Relaxed point defects in Bi4SiSe7 (P-3m1)

Each is one defect in a periodic cell, named by the atoms that it adds and removes. Nearby atoms may have rearranged, and its site needn't be the most stable one. Unless it was free, the lattice is the bulk crystal's, which may come from another functional.

Si in place of one Bi atom (Bi27Se49Si8, charge -1), loosely relaxed in r2SCAN+rVV10:
84
Lattice="8.1851 7.0885 0 10.2313 -3.5442 0 2.0463 3.5442 -22.7982" pbc="T T T"
Si 5.888 3.62 -22.677
Si 12.318 6.85 -22.699
Si 8.181 7.106 -22.661
Si 16.565 7.252 -22.698
Se 10.134 1.127 -21.327
Se 4.126 4.666 -21.327
Se 16.389 4.719 -21.315
Se 8.157 4.783 -21.31
Se 12.305 4.839 -21.324
Se 10.174 8.238 -21.323
Se 14.306 8.281 -21.288
Bi 8.217 2.32 -19.348
Bi 4.097 2.422 -19.34
Bi 6.072 5.915 -19.342
Bi 10.217 5.859 -19.335
Bi 14.232 5.898 -19.34
Bi 18.433 5.952 -19.325
Si 12.25 2.362 -19.106
Se 12.249 0.225 -17.815
Se 10.378 3.44 -17.809
Se 14.079 3.434 -17.828
Se 6.117 3.538 -17.765
Se 8.14 7.075 -17.765
Se 12.235 7.097 -17.755
Se 16.345 7.09 -17.762
Se 6.163 1.182 -14.95
Se 8.228 4.714 -14.967
Se 16.376 4.717 -14.971
Se 10.252 8.288 -14.969
Se 10.255 1.182 -14.95
Se 4.12 4.726 -14.95
Se 12.302 4.727 -14.949
Bi 4.099 2.364 -13.364
Bi 8.197 2.364 -13.363
Bi 12.286 2.364 -13.36
Bi 6.154 5.905 -13.379
Bi 10.242 5.912 -13.375
Bi 14.333 5.905 -13.362
Bi 18.419 5.905 -13.379
Se 8.19 -0.006 -11.403
Se 12.27 -0.009 -11.409
Se 6.141 3.543 -11.405
Se 10.23 3.55 -11.409
Se 14.338 3.536 -11.409
Se 8.187 7.088 -11.408
Se 12.278 7.09 -11.406
Bi 6.134 1.174 -9.451
Bi 14.316 1.173 -9.452
Bi 12.275 4.72 -9.456
Bi 2.041 1.173 -9.45
Bi 10.228 1.18 -9.45
Bi 8.182 4.723 -9.448
Bi 16.365 4.723 -9.448
Se 10.214 -1.184 -7.854
Se 4.074 2.353 -7.858
Se 8.168 2.362 -7.858
Se 12.259 2.359 -7.863
Se 6.11 5.9 -7.858
Se 10.215 5.899 -7.861
Se 14.3 5.901 -7.86
Se 8.183 0.005 -5.065
Se 12.347 0.027 -5.06
Se 8.22 7.052 -5.056
Se 4.116 -0.024 -5.021
Se 6.176 3.539 -5.042
Se 10.308 3.566 -5.02
Se 14.326 3.552 -5.041
Bi 6.169 1.184 -3.455
Bi 14.33 1.172 -3.455
Bi 8.195 4.746 -3.456
Bi 12.306 4.733 -3.475
Bi 2.034 1.191 -3.422
Bi 10.265 1.153 -3.438
Bi 16.399 4.752 -3.445
Se 6.277 -1.17 -1.474
Se 10.23 -1.187 -1.503
Se 8.202 2.269 -1.479
Se 12.225 2.255 -1.496
Se 4.051 2.402 -1.493
Se 16.458 2.389 -1.486
Se 10.198 5.999 -1.498
Si 8.076 0.034 -0.118
Si 12.378 0.112 -0.084
Si 8.228 6.982 -0.088

Si in place of one Bi atom (Bi27Se49Si8, charge +1), loosely relaxed in r2SCAN+rVV10:
84
Lattice="8.1851 7.0885 0 10.2313 -3.5442 0 2.0463 3.5442 -22.7982" pbc="T T T"
Si 6.161 3.716 -22.573
Si 8.161 7.224 -22.64
Se 10.127 1.131 -21.402
Se 4.262 4.729 -21.388
Se 8.082 4.82 -21.261
Se 10.071 8.278 -21.298
Se 16.462 4.773 -21.243
Se 14.397 8.499 -21.207
Se 12.238 3.91 -20.69
Bi 4.117 2.471 -19.373
Bi 6.141 5.943 -19.35
Bi 14.246 5.949 -19.376
Bi 18.341 5.886 -19.372
Bi 8.164 2.365 -19.336
Bi 10.249 5.873 -19.274
Si 12.277 2.856 -18.658
Se 12.249 0.638 -18.108
Se 6.106 3.547 -17.754
Se 16.24 7.078 -17.802
Se 12.241 7.192 -17.79
Se 14.195 3.679 -17.652
Se 8.189 7.111 -17.74
Se 10.368 3.634 -17.574
Se 6.159 1.196 -14.928
Se 10.248 1.193 -14.931
Se 14.345 1.203 -14.931
Se 8.207 4.744 -14.941
Se 16.384 4.746 -14.931
Se 12.311 4.779 -14.894
Se 10.256 8.321 -14.947
Bi 4.103 2.388 -13.351
Bi 18.423 5.926 -13.353
Bi 8.192 2.38 -13.349
Bi 12.284 2.378 -13.343
Bi 6.145 5.924 -13.35
Bi 10.232 5.94 -13.349
Bi 14.341 5.933 -13.316
Se 8.2 0.027 -11.383
Se 12.274 0.023 -11.401
Se 14.328 3.55 -11.401
Se 6.147 3.559 -11.4
Se 10.233 3.578 -11.411
Se 8.176 7.106 -11.395
Se 12.272 7.111 -11.392
Bi 2.034 1.188 -9.457
Bi 6.136 1.19 -9.455
Bi 10.228 1.195 -9.452
Bi 14.323 1.184 -9.458
Bi 8.179 4.739 -9.461
Bi 12.276 4.738 -9.46
Bi 16.366 4.737 -9.449
Se 10.207 -1.156 -7.864
Se 4.068 2.367 -7.876
Se 8.165 2.386 -7.865
Se 12.269 2.374 -7.87
Se 16.354 2.371 -7.867
Se 10.219 5.918 -7.875
Se 14.301 5.919 -7.87
Se 4.128 -0.006 -5.079
Se 8.143 0.021 -5.107
Se 12.312 -0.03 -5.067
Se 6.092 3.52 -5.084
Se 10.302 3.535 -5.084
Se 14.345 3.53 -5.113
Se 8.248 7.088 -5.136
Bi 2.071 1.142 -3.569
Bi 16.404 4.722 -3.581
Bi 6.143 1.173 -3.547
Bi 14.28 1.16 -3.504
Bi 12.31 4.645 -3.499
Bi 8.195 4.688 -3.543
Bi 10.225 1.182 -3.436
Se 8.255 2.422 -1.553
Se 12.116 2.408 -1.555
Se 6.356 -1.22 -1.491
Se 10.268 -1.247 -1.471
Se 3.989 2.444 -1.489
Se 16.448 2.387 -1.488
Se 10.146 5.68 -1.45
Si 10.166 3.458 -0.371
Si 12.323 -0.341 -0.064
Si 8.118 6.782 -0.104
Si 8.262 -0.373 -0.038
Si 14.505 3.765 -0.023

Si in place of one Bi atom (Bi27Se49Si8, atomic moments summing to 0.6 μB), relaxed in r2SCAN+rVV10:
84
Lattice="8.1851 7.0885 0 10.2313 -3.5442 0 2.0463 3.5442 -22.7982" pbc="T T T"
Si 12.25 6.663 -22.76
Si 16.74 7.288 -22.772
Si 5.757 3.694 -22.729
Si 8.173 7.081 -22.475
Se 10.229 1.166 -21.297
Se 4.071 4.726 -21.306
Se 12.266 4.733 -21.291
Se 16.449 4.692 -21.286
Se 8.179 4.855 -21.272
Se 10.129 8.2 -21.287
Se 14.308 8.311 -21.193
Bi 8.158 2.282 -19.375
Bi 4.134 2.394 -19.371
Bi 6.102 5.893 -19.361
Bi 14.233 5.953 -19.383
Bi 10.236 5.894 -19.328
Bi 18.411 5.925 -19.337
Si 12.234 2.38 -18.74
Se 12.245 0.262 -17.78
Se 10.405 3.434 -17.761
Se 14.082 3.438 -17.803
Se 6.131 3.517 -17.765
Se 8.146 7.078 -17.75
Se 16.312 7.08 -17.773
Se 12.273 7.135 -17.747
Se 8.217 4.726 -14.955
Se 16.38 4.732 -14.957
Se 10.257 8.294 -14.961
Se 6.163 1.191 -14.94
Se 10.247 1.192 -14.933
Se 14.354 1.188 -14.933
Se 12.305 4.741 -14.934
Bi 4.104 2.372 -13.363
Bi 8.192 2.371 -13.36
Bi 12.287 2.372 -13.357
Bi 6.152 5.921 -13.372
Bi 10.241 5.917 -13.376
Bi 14.336 5.921 -13.361
Bi 18.427 5.917 -13.372
Se 8.193 0.005 -11.409
Se 12.272 0.002 -11.42
Se 14.336 3.546 -11.417
Se 6.142 3.551 -11.409
Se 10.235 3.559 -11.42
Se 8.191 7.099 -11.413
Se 12.285 7.098 -11.411
Bi 2.046 1.18 -9.47
Bi 6.141 1.183 -9.467
Bi 10.229 1.189 -9.464
Bi 14.322 1.181 -9.467
Bi 8.184 4.732 -9.472
Bi 12.28 4.73 -9.476
Bi 16.369 4.73 -9.465
Se 10.22 -1.175 -7.876
Se 4.08 2.358 -7.881
Se 8.175 2.379 -7.879
Se 12.264 2.373 -7.887
Se 6.115 5.907 -7.882
Se 10.224 5.909 -7.887
Se 14.307 5.906 -7.885
Se 8.175 0.023 -5.124
Se 12.37 0.022 -5.099
Se 6.177 3.536 -5.051
Se 8.198 7.028 -5.105
Se 4.14 -0.055 -5.008
Se 10.319 3.594 -5.005
Se 14.289 3.555 -5.04
Bi 2.039 1.165 -3.475
Bi 6.195 1.152 -3.495
Bi 10.273 1.162 -3.494
Bi 14.308 1.161 -3.485
Bi 16.381 4.747 -3.513
Bi 8.195 4.753 -3.491
Bi 12.311 4.723 -3.391
Se 6.332 -1.167 -1.468
Se 10.239 -1.191 -1.493
Se 8.294 2.217 -1.478
Se 12.202 2.196 -1.489
Se 3.966 2.361 -1.499
Se 16.473 2.51 -1.478
Se 10.163 6.043 -1.48
Si 8.186 0.009 -0.143
Si 12.379 -0.001 -0.144
Si 8.164 7.067 -0.135

One interstitial Bi atom (Bi29Se49Si7, charge -3), loosely relaxed in r2SCAN+rVV10:
85
Lattice="8.1851 7.0885 0 10.2313 -3.5442 0 2.0463 3.5442 -22.7982" pbc="T T T"
Si 12.27 -0.011 -22.683
Se 8.428 4.06 -21.651
Se 16.141 5.115 -21.725
Se 12.073 4.517 -21.569
Se 14.292 8.264 -21.599
Se 10.265 1.038 -21.502
Se 3.804 4.739 -21.481
Se 10.242 8.4 -21.461
Bi 6.72 6.118 -20.174
Bi 12.147 2.215 -19.433
Bi 3.997 2.358 -19.375
Bi 18.083 5.396 -19.417
Bi 14.055 5.774 -19.404
Bi 8.063 2.104 -19.336
Bi 9.663 5.805 -19.331
Se 10 3.425 -17.85
Se 12.27 7.145 -17.866
Se 12.284 -0.024 -17.831
Se 16.178 6.747 -17.839
Se 6.122 3.185 -17.65
Se 13.82 3.652 -17.654
Bi 6.265 6.04 -17.281
Se 8.833 7.378 -17.207
Se 6.222 1.228 -14.863
Se 10.314 1.234 -14.893
Se 12.341 4.84 -14.863
Se 14.413 1.242 -14.827
Se 8.283 4.792 -14.818
Se 16.466 4.798 -14.804
Se 10.425 8.401 -14.764
Bi 8.256 2.403 -13.295
Bi 12.335 2.456 -13.301
Bi 14.385 5.999 -13.26
Bi 10.346 -1.078 -13.243
Bi 4.215 2.453 -13.198
Bi 6.218 5.981 -13.198
Bi 10.337 5.991 -13.237
Se 8.248 0.059 -11.328
Se 12.355 0.09 -11.33
Se 6.272 3.624 -11.273
Se 10.296 3.604 -11.33
Se 14.367 3.587 -11.342
Se 12.332 7.143 -11.301
Se 8.251 7.167 -11.314
Bi 10.286 1.246 -9.375
Bi 14.405 1.248 -9.362
Bi 2.107 1.254 -9.358
Bi 8.26 4.796 -9.368
Bi 12.334 4.786 -9.364
Bi 16.423 4.788 -9.383
Bi 6.194 1.237 -9.348
Se 10.251 -1.119 -7.799
Se 4.128 2.426 -7.78
Se 8.223 2.416 -7.79
Se 12.323 2.404 -7.796
Se 16.428 2.431 -7.787
Se 10.302 5.985 -7.782
Se 14.362 5.955 -7.787
Se 4.13 0.028 -5.268
Se 10.206 3.484 -5.27
Se 6.116 3.577 -5.256
Se 8.187 -0.038 -5.215
Se 12.23 -0.028 -5.193
Se 14.38 3.564 -5.22
Se 8.284 7.107 -5.223
Bi 16.396 4.694 -3.728
Bi 2.073 1.215 -3.584
Bi 6.06 1.189 -3.604
Bi 10.169 1.167 -3.591
Bi 14.316 1.16 -3.591
Bi 8.163 4.681 -3.614
Bi 12.204 4.707 -3.636
Se 6.074 -1.183 -1.844
Se 10.323 -1.212 -1.769
Se 12.186 2.413 -1.758
Se 16.327 2.241 -1.729
Se 4.189 2.435 -1.693
Se 8.108 2.49 -1.663
Se 10.205 5.791 -1.716
Si 5.98 3.735 -0.414
Si 9.965 3.717 -0.284
Si 4.456 -0.269 -0.193
Si 13.904 3.464 -0.233
Si 11.851 -0.141 -0.064
Si 8.24 -0.414 -0.011

One interstitial Bi atom (Bi29Se49Si7, charge -1), loosely relaxed in r2SCAN+rVV10:
85
Lattice="8.1851 7.0885 0 10.2313 -3.5442 0 2.0463 3.5442 -22.7982" pbc="T T T"
Si 7.98 7.132 -22.769
Se 3.938 4.579 -21.581
Se 10.243 1.19 -21.496
Se 16.218 4.563 -21.478
Se 12.03 4.722 -21.513
Se 8.113 4.758 -21.463
Se 14.339 8.351 -21.521
Se 10.002 8.303 -21.403
Bi 5.954 5.727 -19.689
Bi 8.105 2.325 -19.551
Bi 10.014 5.81 -19.493
Bi 14.044 5.919 -19.486
Bi 12.183 2.315 -19.368
Bi 18.115 5.732 -19.383
Bi 3.979 2.296 -19.314
Se 14.244 3.621 -17.954
Se 7.799 6.842 -18.003
Se 16.039 7.052 -17.95
Se 6.14 3.46 -17.929
Se 10.138 3.516 -17.856
Se 12.095 7.052 -17.798
Bi 13.003 0.473 -17.147
Se 19.172 5.893 -16.942
Se 6.352 1.331 -14.82
Se 10.468 1.368 -14.778
Se 12.481 4.822 -14.833
Se 16.585 4.841 -14.817
Se 8.412 4.892 -14.81
Se 4.411 4.891 -14.654
Se 10.606 8.366 -14.652
Bi 14.54 6.031 -13.28
Bi 10.46 -1.039 -13.221
Bi 8.396 2.524 -13.238
Bi 12.495 2.527 -13.159
Bi 10.478 5.99 -13.171
Bi 4.386 2.472 -13.077
Bi 6.42 6.092 -13.145
Se 8.376 0.109 -11.317
Se 12.456 0.112 -11.273
Se 14.519 3.697 -11.256
Se 10.412 3.639 -11.244
Se 6.39 3.703 -11.203
Se 12.488 7.183 -11.242
Se 8.436 7.25 -11.234
Bi 2.241 1.294 -9.306
Bi 6.324 1.302 -9.321
Bi 10.4 1.28 -9.329
Bi 14.509 1.306 -9.33
Bi 8.37 4.849 -9.287
Bi 12.455 4.829 -9.302
Bi 16.554 4.85 -9.337
Se 14.488 6.019 -7.75
Se 10.389 -1.076 -7.738
Se 4.28 2.498 -7.744
Se 8.346 2.468 -7.742
Se 12.42 2.457 -7.747
Se 6.283 6.031 -7.743
Se 10.41 6.031 -7.717
Se 14.325 3.533 -5.153
Se 8.2 7.077 -5.162
Se 4.136 0.032 -5.134
Se 8.181 -0.006 -5.124
Se 12.283 0.01 -5.134
Se 6.143 3.506 -5.108
Se 10.221 3.535 -5.149
Bi 6.109 1.135 -3.578
Bi 12.247 4.669 -3.557
Bi 2 1.128 -3.548
Bi 10.196 1.169 -3.548
Bi 14.251 1.158 -3.522
Bi 8.143 4.686 -3.533
Bi 16.342 4.653 -3.542
Se 6.11 -1.293 -1.63
Se 10.195 -1.194 -1.631
Se 16.344 2.347 -1.599
Se 3.999 2.402 -1.611
Se 8.208 2.381 -1.623
Se 12.23 2.395 -1.594
Se 10.209 5.892 -1.643
Si 12.336 -0.274 -0.19
Si 9.957 3.224 -0.15
Si 14.08 3.698 -0.219
Si 8.249 -0.251 -0.095
Si 3.766 -0.236 -0.135
Si 18.193 3.381 -0.077

One interstitial Bi atom (Bi29Se49Si7, charge +1), loosely relaxed in r2SCAN+rVV10:
85
Lattice="8.1851 7.0885 0 10.2313 -3.5442 0 2.0463 3.5442 -22.7982" pbc="T T T"
Si 16.535 7.205 -22.708
Si 7.911 7.027 -22.643
Se 9.849 8.18 -21.507
Se 10.221 1.101 -21.417
Se 12.309 4.668 -21.408
Se 16.397 4.717 -21.382
Se 4.174 4.778 -21.351
Se 8.065 4.817 -21.403
Se 14.619 8.15 -21.358
Bi 12.219 9.233 -20.155
Bi 10.097 5.849 -19.501
Bi 8.199 2.285 -19.356
Bi 14.342 5.846 -19.445
Bi 18.359 5.877 -19.355
Bi 6.149 5.885 -19.347
Bi 12.285 2.355 -19.239
Se 12.237 6.957 -17.974
Se 10.294 3.651 -17.814
Se 8.222 7.116 -17.779
Se 16.283 7.068 -17.779
Se 14.313 3.49 -17.733
Se 6.676 3.798 -17.556
Se 11.766 0.258 -17.502
Bi 4.117 2.641 -17.186
Se 6.171 1.301 -14.852
Se 12.317 4.831 -14.889
Se 16.421 4.816 -14.895
Se 10.221 1.334 -14.832
Se 14.369 1.287 -14.832
Se 8.275 4.852 -14.821
Se 10.273 8.384 -14.837
Bi 10.233 -1.05 -13.277
Bi 12.281 2.497 -13.27
Bi 6.203 6.04 -13.265
Bi 10.282 6.013 -13.253
Bi 14.349 5.997 -13.314
Bi 4.116 2.472 -13.182
Bi 8.214 2.49 -13.232
Se 8.199 0.096 -11.33
Se 12.287 0.107 -11.342
Se 10.251 3.644 -11.328
Se 14.343 3.645 -11.338
Se 6.151 3.657 -11.301
Se 8.209 7.194 -11.344
Se 12.339 7.191 -11.32
Bi 2.078 1.276 -9.39
Bi 6.16 1.278 -9.381
Bi 10.238 1.274 -9.376
Bi 14.339 1.281 -9.388
Bi 8.202 4.83 -9.367
Bi 12.301 4.814 -9.377
Bi 16.387 4.816 -9.397
Se 10.243 -1.102 -7.818
Se 4.094 2.453 -7.811
Se 8.203 2.469 -7.797
Se 12.27 2.456 -7.811
Se 16.366 2.458 -7.806
Se 10.24 6.007 -7.809
Se 14.328 5.988 -7.813
Se 8.165 -0.009 -5.189
Se 12.336 -0.026 -5.167
Se 4.129 -0.047 -5.087
Se 6.185 3.527 -5.106
Se 14.318 3.5 -5.119
Se 10.301 3.577 -5.092
Se 8.212 7.022 -5.121
Bi 6.154 1.13 -3.561
Bi 10.226 1.134 -3.612
Bi 14.291 1.116 -3.644
Bi 16.331 4.69 -3.604
Bi 2.047 1.08 -3.539
Bi 8.205 4.725 -3.485
Bi 12.239 4.688 -3.454
Se 10.194 -1.16 -1.552
Se 8.301 2.227 -1.558
Se 12.171 2.245 -1.555
Se 16.414 2.395 -1.611
Se 10.252 5.927 -1.576
Se 6.273 -1.179 -1.541
Se 4.031 2.297 -1.545
Si 8.175 -0.108 -0.269
Si 10.255 3.105 -0.224
Si 12.005 -0.101 -0.135
Si 3.91 0.251 -0.123
Si 7.909 6.819 -0.141

One interstitial Bi atom (Bi29Se49Si7, charge +3), relaxed in r2SCAN+rVV10:
85
Lattice="8.1851 7.0885 0 10.2313 -3.5442 0 2.0463 3.5442 -22.7982" pbc="T T T"
Se 10.185 1.194 -21.488
Se 4.039 4.659 -21.473
Se 12.232 4.72 -21.491
Se 8.185 4.63 -21.449
Se 16.314 4.761 -21.409
Se 14.246 8.249 -21.393
Se 10.281 8.3 -21.417
Bi 12.218 2.331 -19.903
Bi 8.124 2.29 -19.507
Bi 4.133 2.353 -19.485
Bi 18.258 5.928 -19.511
Bi 10.26 6.013 -19.454
Bi 14.253 5.96 -19.536
Bi 6.183 5.803 -19.405
Se 14.383 3.539 -17.959
Se 10.165 3.556 -17.957
Se 12.204 -0.049 -17.95
Se 8.133 7.082 -17.901
Se 16.289 7.054 -17.868
Se 6.151 3.535 -17.829
Se 12.223 7.09 -17.835
Bi 12.279 2.345 -16.422
Se 6.174 1.194 -14.866
Se 8.196 4.757 -14.881
Se 16.435 4.756 -14.878
Se 10.26 8.255 -14.887
Se 14.348 1.176 -14.76
Se 10.235 1.206 -14.723
Se 12.333 4.739 -14.746
Bi 4.09 2.28 -13.255
Bi 10.2 5.931 -13.27
Bi 18.463 5.857 -13.255
Bi 6.209 5.975 -13.272
Bi 8.117 2.449 -13.232
Bi 14.435 5.967 -13.244
Bi 12.299 2.382 -12.888
Se 8.216 0.017 -11.333
Se 12.3 -0.022 -11.279
Se 6.133 3.571 -11.327
Se 10.218 3.572 -11.279
Se 14.364 3.568 -11.277
Se 8.197 7.093 -11.35
Se 12.288 7.085 -11.328
Bi 6.153 1.188 -9.41
Bi 2.074 1.154 -9.325
Bi 10.235 1.187 -9.337
Bi 14.338 1.186 -9.328
Bi 8.163 4.735 -9.323
Bi 12.292 4.744 -9.324
Bi 16.399 4.765 -9.337
Se 10.238 -1.178 -7.773
Se 4.093 2.342 -7.784
Se 8.17 2.37 -7.786
Se 12.267 2.371 -7.768
Se 16.359 2.392 -7.765
Se 10.215 5.898 -7.757
Se 14.342 5.934 -7.786
Se 4.11 -0.054 -5.164
Se 12.26 -0.029 -5.182
Se 6.181 3.551 -5.195
Se 8.23 -0.044 -5.135
Se 10.266 3.533 -5.141
Se 14.375 3.568 -5.124
Se 8.194 7.101 -5.13
Bi 2.059 1.205 -3.597
Bi 6.133 1.185 -3.591
Bi 10.238 1.156 -3.602
Bi 14.358 1.163 -3.607
Bi 8.181 4.709 -3.584
Bi 12.281 4.736 -3.568
Bi 16.391 4.72 -3.55
Se 10.334 -1.182 -1.575
Se 6.123 -1.103 -1.593
Se 16.28 2.219 -1.586
Se 4.175 2.331 -1.583
Se 12.336 2.261 -1.572
Se 8.117 2.407 -1.569
Se 10.232 5.896 -1.561
Si 6.135 3.511 -0.316
Si 4.321 0.064 -0.217
Si 12.085 0.121 -0.195
Si 7.997 0.032 -0.111
Si 0.22 0.102 -0.123
Si 14.267 3.163 -0.15
Si 10.059 3.795 -0.061

One interstitial Bi atom (Bi29Se49Si7, atomic moments summing to 0.7 μB), loosely relaxed in r2SCAN+rVV10:
85
Lattice="8.1851 7.0885 0 10.2313 -3.5442 0 2.0463 3.5442 -22.7982" pbc="T T T"
Se 9.824 0.958 -21.516
Se 8.09 4.728 -21.483
Se 12.281 4.747 -21.5
Se 16.163 4.687 -21.512
Se 14.126 8.069 -21.46
Se 10.181 8.206 -21.482
Se 4.041 4.587 -21.417
Bi 12.102 2.246 -19.824
Bi 7.99 2.306 -19.591
Bi 18.275 5.819 -19.617
Bi 4.018 2.294 -19.484
Bi 6.148 5.846 -19.377
Bi 10.252 5.871 -19.449
Bi 14.309 5.896 -19.404
Se 12.056 -0.084 -18.066
Se 9.991 3.414 -18.04
Se 8.24 7.005 -17.918
Se 16.314 7.162 -17.92
Se 5.956 3.519 -17.847
Se 12.195 6.979 -17.802
Se 15.172 3.958 -17.481
Bi 12.839 2.713 -16.97
Se 6.213 1.199 -14.859
Se 8.266 4.792 -14.864
Se 10.338 1.239 -14.822
Se 4.221 4.764 -14.75
Se 10.299 8.335 -14.844
Se 12.374 4.82 -14.74
Se 16.51 4.81 -14.721
Bi 8.25 2.429 -13.306
Bi 10.34 -1.1 -13.199
Bi 4.184 2.367 -13.238
Bi 6.265 5.954 -13.188
Bi 10.271 6 -13.237
Bi 14.432 6.002 -13.172
Bi 12.343 2.422 -13.113
Se 8.258 0.076 -11.282
Se 12.379 0.055 -11.265
Se 6.196 3.561 -11.301
Se 10.26 3.583 -11.32
Se 14.386 3.58 -11.29
Se 8.254 7.148 -11.265
Se 12.309 7.125 -11.28
Bi 6.178 1.216 -9.351
Bi 12.313 4.755 -9.357
Bi 2.087 1.21 -9.327
Bi 10.282 1.22 -9.35
Bi 14.384 1.214 -9.341
Bi 8.213 4.765 -9.346
Bi 16.424 4.781 -9.347
Se 10.244 -1.139 -7.763
Se 4.123 2.391 -7.76
Se 8.209 2.391 -7.774
Se 12.313 2.394 -7.771
Se 16.406 2.421 -7.767
Se 10.243 5.922 -7.778
Se 14.327 5.925 -7.778
Se 4.005 -0.078 -5.156
Se 8.125 -0.108 -5.154
Se 6.125 3.556 -5.166
Se 12.23 -0.049 -5.141
Se 10.219 3.515 -5.128
Se 14.28 3.501 -5.122
Se 8.134 7.061 -5.107
Bi 10.186 1.086 -3.56
Bi 6.085 1.151 -3.613
Bi 14.31 1.166 -3.571
Bi 8.147 4.722 -3.551
Bi 12.225 4.705 -3.62
Bi 1.979 1.167 -3.522
Bi 16.348 4.728 -3.491
Se 10.149 -1.226 -1.605
Se 6.081 -1.104 -1.598
Se 12.115 2.22 -1.639
Se 16.296 2.225 -1.6
Se 4.088 2.28 -1.6
Se 8.02 2.264 -1.613
Se 10.174 5.883 -1.572
Si 7.905 0.028 -0.259
Si 6.155 3.508 -0.252
Si 4.181 0.208 -0.18
Si 12.078 0.203 -0.157
Si 8.427 6.941 -0.115
Si 14.292 3.348 -0.012
Si 10.274 3.445 -0.03

One interstitial Bi atom (Bi29Se49Si7, charge +2, atomic moments summing to 0.7 μB), relaxed in r2SCAN+rVV10:
85
Lattice="8.1851 7.0885 0 10.2313 -3.5442 0 2.0463 3.5442 -22.7982" pbc="T T T"
Si 12.231 7.332 -22.742
Se 9.954 1.053 -21.466
Se 12.197 4.687 -21.453
Se 3.988 4.625 -21.363
Se 8.172 4.72 -21.434
Se 16.298 4.699 -21.383
Se 14.136 8.146 -21.355
Se 10.245 8.249 -21.416
Bi 12.072 2.259 -19.91
Bi 8.037 2.298 -19.5
Bi 14.242 5.876 -19.459
Bi 18.252 5.902 -19.522
Bi 10.232 5.946 -19.365
Bi 4.051 2.311 -19.35
Bi 6.126 5.828 -19.274
Se 12.137 -0.17 -17.857
Se 9.976 3.52 -17.902
Se 8.164 7.066 -17.85
Se 16.268 7.097 -17.882
Se 6.061 3.501 -17.746
Se 12.226 7.008 -17.745
Se 14.86 3.805 -17.536
Bi 12.515 2.493 -16.779
Se 6.192 1.191 -14.908
Se 8.214 4.788 -14.91
Se 10.281 8.285 -14.896
Se 10.305 1.246 -14.826
Se 14.368 1.216 -14.819
Se 12.347 4.739 -14.8
Se 16.502 4.805 -14.838
Bi 4.131 2.311 -13.292
Bi 8.194 2.438 -13.319
Bi 18.507 5.948 -13.255
Bi 6.227 5.985 -13.275
Bi 10.222 5.956 -13.291
Bi 14.447 5.98 -13.258
Bi 12.314 2.398 -13.075
Se 8.223 0.043 -11.372
Se 6.167 3.577 -11.358
Se 10.233 3.574 -11.351
Se 8.222 7.118 -11.375
Se 12.298 7.122 -11.368
Se 12.357 0.016 -11.309
Se 14.375 3.591 -11.325
Bi 2.083 1.197 -9.362
Bi 6.169 1.215 -9.425
Bi 10.272 1.212 -9.395
Bi 14.369 1.207 -9.402
Bi 8.185 4.75 -9.392
Bi 12.297 4.755 -9.397
Bi 16.396 4.778 -9.384
Se 10.242 -1.149 -7.813
Se 4.116 2.379 -7.817
Se 8.199 2.378 -7.833
Se 12.286 2.395 -7.821
Se 16.389 2.41 -7.82
Se 10.23 5.915 -7.817
Se 14.33 5.935 -7.83
Se 4.077 -0.088 -5.165
Se 12.253 -0.035 -5.173
Se 6.18 3.563 -5.185
Se 8.204 -0.082 -5.125
Se 10.239 3.513 -5.129
Se 14.352 3.536 -5.105
Se 8.154 7.075 -5.11
Bi 10.247 1.125 -3.578
Bi 2.055 1.203 -3.579
Bi 6.117 1.171 -3.607
Bi 14.347 1.164 -3.566
Bi 8.169 4.707 -3.594
Bi 12.268 4.712 -3.581
Bi 16.375 4.722 -3.517
Se 10.323 -1.229 -1.57
Se 6.056 -1.058 -1.581
Se 12.302 2.207 -1.573
Se 16.267 2.214 -1.56
Se 4.121 2.285 -1.58
Se 8.059 2.314 -1.576
Se 10.239 5.901 -1.515
Si 4.266 0.138 -0.256
Si 12.03 0.104 -0.189
Si 6.207 3.482 -0.211
Si 0.276 0.01 -0.106
Si 7.913 0.161 -0.138
Si 14.348 3.13 -0.068
